Relaxed structures: Pnma Ca2Ge(001) on Fm-3m SrO(100)

3 cells of Ca2Ge(001) on 8 of SrO(100), with [100] along [011]; the film is strained by +0.7% and −4.4% in the plane and +1.2% along its normal. The learned potential PET-MAD placed the film on the substrate, for up to three pairs of terminations. DFT then relaxed up to 6 Å on each side of the interface, with the rest of the substrate held and the rest of the film rigid, and the same atoms of each slab alone.

The interface (60 Ca, 30 Ge, 56 O and 56 Sr atoms), relaxed in r2SCAN+rVV10:
202
Lattice="7.2816 0 0 0 14.5632 0 0 0 53.76" pbc="T T F"
Sr 0 0 7.292
Sr 3.64 0 7.292
Sr 0 3.641 7.292
Sr 3.64 3.641 7.292
Sr 0 7.282 7.292
Sr 3.64 7.282 7.292
Sr 0 10.922 7.292
Sr 3.64 10.922 7.292
O 1.819 1.816 7.362
O 5.46 1.816 7.362
O 1.819 5.457 7.362
O 5.46 5.457 7.362
O 1.819 9.098 7.362
O 5.46 9.098 7.362
O 1.819 12.738 7.362
O 5.46 12.738 7.362
O 3.639 0.001 9.843
O 7.28 0.001 9.843
Sr 1.821 1.822 9.842
Sr 5.462 1.822 9.842
O 3.639 3.642 9.843
O 7.28 3.642 9.843
Sr 1.821 5.463 9.842
Sr 5.462 5.463 9.842
O 3.639 7.283 9.843
O 7.28 7.283 9.843
Sr 1.821 9.104 9.842
Sr 5.462 9.104 9.842
O 3.639 10.924 9.843
O 7.28 10.924 9.843
Sr 1.821 12.744 9.842
Sr 5.462 12.744 9.842
Sr 0 0 12.423
Sr 3.641 0 12.423
O 1.82 1.82 12.423
O 5.461 1.82 12.423
Sr 0 3.641 12.423
Sr 3.641 3.641 12.423
O 1.82 5.461 12.423
O 5.461 5.461 12.423
Sr 0 7.282 12.423
Sr 3.641 7.282 12.423
O 1.82 9.102 12.423
O 5.461 9.102 12.423
Sr 0 10.922 12.423
Sr 3.641 10.922 12.423
O 1.82 12.743 12.423
O 5.461 12.743 12.423
O 0 0 14.998
O 3.641 0 14.998
Sr 1.82 1.82 14.998
Sr 5.461 1.82 14.998
O 0 3.641 14.998
O 3.641 3.641 14.998
Sr 1.82 5.461 14.998
Sr 5.461 5.461 14.998
O 0 7.282 14.998
O 3.641 7.282 14.998
Sr 1.82 9.102 14.998
Sr 5.461 9.102 14.998
O 0 10.922 14.998
O 3.641 10.922 14.998
Sr 1.82 12.743 14.998
Sr 5.461 12.743 14.998
Sr 0 0 17.572
Sr 3.641 0 17.572
O 1.82 1.82 17.572
O 5.461 1.82 17.572
Sr 0 3.641 17.572
Sr 3.641 3.641 17.572
O 1.82 5.461 17.572
O 5.461 5.461 17.572
Sr 0 7.282 17.572
Sr 3.641 7.282 17.572
O 1.82 9.102 17.572
O 5.461 9.102 17.572
Sr 0 10.922 17.572
Sr 3.641 10.922 17.572
O 1.82 12.743 17.572
O 5.461 12.743 17.572
Sr 5.428 5.448 20.134
O 7.253 7.286 20.101
Sr 1.865 9.102 20.074
Sr 5.44 9.102 20.09
O 7.252 10.917 20.1
Sr 5.428 12.756 20.134
Sr 1.843 1.82 20.197
Sr 5.42 1.82 20.164
O 0.036 3.647 20.178
O 3.596 3.651 20.181
Sr 1.848 5.479 20.179
O 3.675 7.288 20.15
O 3.675 10.915 20.15
Sr 1.847 12.724 20.179
O 0.036 14.556 20.178
O 3.596 14.553 20.181
O 1.796 9.102 22.401
Sr 7.26 7.344 22.532
Sr 7.259 10.859 22.533
O 5.485 1.82 22.587
Sr 7.243 3.671 22.64
O 5.498 5.453 22.577
O 5.497 12.75 22.577
Sr 7.242 14.531 22.64
Sr 3.674 7.355 22.833
Sr 3.674 10.848 22.833
O 1.747 1.819 22.914
Sr 3.696 3.693 22.913
O 1.735 5.643 22.863
O 1.735 12.559 22.863
Sr 3.696 14.51 22.913
O 5.566 9.101 22.97
Ca 1.522 6.325 25.18
Ca 1.522 11.874 25.18
Ca 1.592 1.818 25.252
Ca 5.837 9.1 25.537
Ge 2.88 9.099 25.764
Ge 3.125 4.194 26.088
Ca 5.981 4.258 26.144
Ca 5.981 13.941 26.143
Ge 3.125 14.004 26.088
Ca 3.809 6.772 27.464
Ca 3.81 11.425 27.463
Ca 3.897 1.817 27.589
Ge 6.791 6.684 27.588
Ge 6.791 11.516 27.587
Ge 6.869 1.818 27.66
Ca 1.254 9.1 28.253
Ca 1.406 4.25 28.473
Ca 1.406 13.95 28.472
Ca 5.016 9.097 29.645
Ca 5.001 4.286 29.667
Ca 5.001 13.908 29.667
Ge 3.106 1.812 30.378
Ge 3.106 6.666 30.378
Ge 3.106 11.521 30.378
Ca 0.102 1.819 30.607
Ca 0.102 6.673 30.607
Ca 0.102 11.528 30.607
Ca 2.437 4.236 32.007
Ca 2.437 9.091 32.007
Ca 2.437 13.945 32.007
Ge 6.713 4.244 32.235
Ge 6.713 9.098 32.235
Ge 6.713 13.952 32.235
Ca 4.794 1.807 32.962
Ca 4.794 6.662 32.962
Ca 4.794 11.516 32.962
Ca 1.157 1.801 34.204
Ca 1.157 6.656 34.204
Ca 1.157 11.51 34.204
Ge 3.076 4.242 34.93
Ge 3.076 9.096 34.93
Ge 3.076 13.951 34.93
Ca 6.081 4.237 35.159
Ca 6.081 9.091 35.159
Ca 6.081 13.946 35.159
Ca 3.742 1.82 36.561
Ca 3.742 6.674 36.561
Ca 3.742 11.528 36.561
Ge 6.748 1.812 36.788
Ge 6.748 6.666 36.788
Ge 6.748 11.52 36.788
Ca 1.383 4.249 37.517
Ca 1.383 9.103 37.517
Ca 1.383 13.958 37.517
Ca 5.024 4.253 38.756
Ca 5.024 9.107 38.756
Ca 5.024 13.961 38.756
Ge 3.106 1.812 39.484
Ge 3.106 6.666 39.484
Ge 3.106 11.521 39.484
Ca 0.102 1.819 39.713
Ca 0.102 6.673 39.713
Ca 0.102 11.528 39.713
Ca 2.437 4.236 41.112
Ca 2.437 9.091 41.112
Ca 2.437 13.945 41.112
Ge 6.713 4.244 41.34
Ge 6.713 9.098 41.34
Ge 6.713 13.952 41.34
Ca 4.823 1.813 42.077
Ca 4.823 6.668 42.077
Ca 4.823 11.522 42.077
Ca 1.196 1.806 43.304
Ca 1.196 6.66 43.304
Ca 1.196 11.515 43.304
Ge 3.039 4.233 44.092
Ge 3.039 9.088 44.092
Ge 3.039 13.942 44.092
Ca 6.018 4.236 44.233
Ca 6.018 9.09 44.233
Ca 6.018 13.945 44.233
Ca 3.914 1.803 45.736
Ca 3.914 6.657 45.736
Ca 3.914 11.512 45.736
Ge 6.849 1.811 45.778
Ge 6.849 6.665 45.778
Ge 6.849 11.52 45.778
Ca 1.036 4.239 46.511
Ca 1.036 9.093 46.511
Ca 1.036 13.948 46.511

The strained slab of Pnma Ca2Ge(001) alone (60 Ca and 30 Ge atoms), relaxed in r2SCAN+rVV10:
90
Lattice="7.2816 0 0 0 14.5632 0 0 0 34.56" pbc="T T F"
Ca 1.526 1.816 6.641
Ca 1.526 6.67 6.641
Ca 1.526 11.524 6.641
Ge 2.99 4.243 7.357
Ca 5.945 4.244 7.402
Ge 2.99 9.097 7.356
Ca 5.945 9.098 7.402
Ge 2.99 13.951 7.356
Ca 5.945 13.952 7.402
Ca 3.817 1.815 8.914
Ca 3.817 6.669 8.914
Ca 3.818 11.524 8.914
Ge 6.797 1.817 9.042
Ge 6.797 6.671 9.042
Ge 6.797 11.525 9.042
Ca 1.356 4.244 9.832
Ca 1.356 9.098 9.832
Ca 1.356 13.952 9.831
Ca 5.016 4.24 11.082
Ca 5.016 9.095 11.082
Ca 5.015 13.949 11.082
Ge 3.115 1.81 11.801
Ge 3.115 6.664 11.801
Ge 3.115 11.519 11.801
Ca 0.11 1.817 12.029
Ca 0.11 6.671 12.029
Ca 0.11 11.525 12.029
Ca 2.445 4.234 13.429
Ca 2.445 9.089 13.429
Ca 2.445 13.943 13.429
Ge 6.721 4.241 13.657
Ge 6.721 9.096 13.657
Ge 6.721 13.95 13.657
Ca 4.803 1.805 14.384
Ca 4.803 6.659 14.384
Ca 4.803 11.514 14.384
Ca 1.165 1.799 15.626
Ca 1.165 6.654 15.626
Ca 1.165 11.508 15.626
Ge 3.084 4.24 16.352
Ge 3.084 9.094 16.352
Ge 3.084 13.949 16.352
Ca 6.089 4.235 16.581
Ca 6.089 9.089 16.581
Ca 6.089 13.944 16.581
Ca 3.75 1.817 17.983
Ca 3.75 6.672 17.983
Ca 3.75 11.526 17.983
Ge 6.756 1.809 18.21
Ge 6.756 6.664 18.21
Ge 6.756 11.518 18.21
Ca 1.392 4.247 18.939
Ca 1.392 9.101 18.939
Ca 1.392 13.956 18.939
Ca 5.033 4.25 20.178
Ca 5.033 9.105 20.178
Ca 5.033 13.959 20.178
Ge 3.115 1.81 20.907
Ge 3.115 6.664 20.907
Ge 3.115 11.519 20.907
Ca 0.11 1.817 21.135
Ca 0.11 6.671 21.135
Ca 0.11 11.525 21.135
Ca 2.445 4.234 22.535
Ca 2.445 9.089 22.535
Ca 2.445 13.943 22.535
Ge 6.721 4.241 22.762
Ge 6.721 9.096 22.762
Ge 6.721 13.95 22.762
Ca 4.832 1.811 23.499
Ca 4.832 6.665 23.499
Ca 4.832 11.52 23.499
Ca 1.204 1.804 24.726
Ca 1.204 6.658 24.726
Ca 1.204 11.513 24.726
Ge 3.048 4.231 25.514
Ge 3.048 9.086 25.514
Ge 3.048 13.94 25.514
Ca 6.027 4.234 25.656
Ca 6.027 9.088 25.656
Ca 6.027 13.943 25.656
Ca 3.923 1.801 27.159
Ge 6.858 1.809 27.2
Ca 3.923 6.655 27.159
Ge 6.858 6.663 27.2
Ca 3.923 11.51 27.159
Ge 6.858 11.518 27.2
Ca 1.044 4.237 27.933
Ca 1.044 9.091 27.933
Ca 1.044 13.946 27.933
